Relaxed crystal structures

Mg4In2N (I41/amd), relaxed in r2SCAN+rVV10:
{"group": "I4_1/amd", "origin": 2, "cell": {"a": 4.381, "c": 26.252}, "sites": [["Mg", "8e", 0, 0.25, 0.1232], ["Mg", "8e", 0, 0.25, 0.7943], ["In", "8e", 0, 0.25, 0.2876], ["N", "4a", 0, 0.75, 0.125]]}

Lu3InN2 (P63/mmc), relaxed in r2SCAN+rVV10:
{"group": "P6_3/mmc", "cell": {"a": 3.378, "c": 20.658}, "sites": [["Lu", "2a", 0, 0, 0], ["Lu", "4f", "1/3", "2/3", 0.1271], ["In", "2b", 0, 0, 0.25], ["N", "4f", "1/3", "2/3", 0.5675]]}

La7In3N2 (Cmmm), relaxed in r2SCAN+rVV10:
{"group": "Cmmm", "cell": {"a": 5.13, "b": 25.089, "c": 5.071}, "sites": [["La", "2a", 0, 0, 0], ["La", "4i", 0, 0.2014, 0], ["La", "4i", 0, 0.3976, 0], ["La", "4j", 0, 0.0983, 0.5], ["In", "2c", 0.5, 0, 0.5], ["In", "4j", 0, 0.2998, 0.5], ["N", "4i", 0, 0.1031, 0]]}
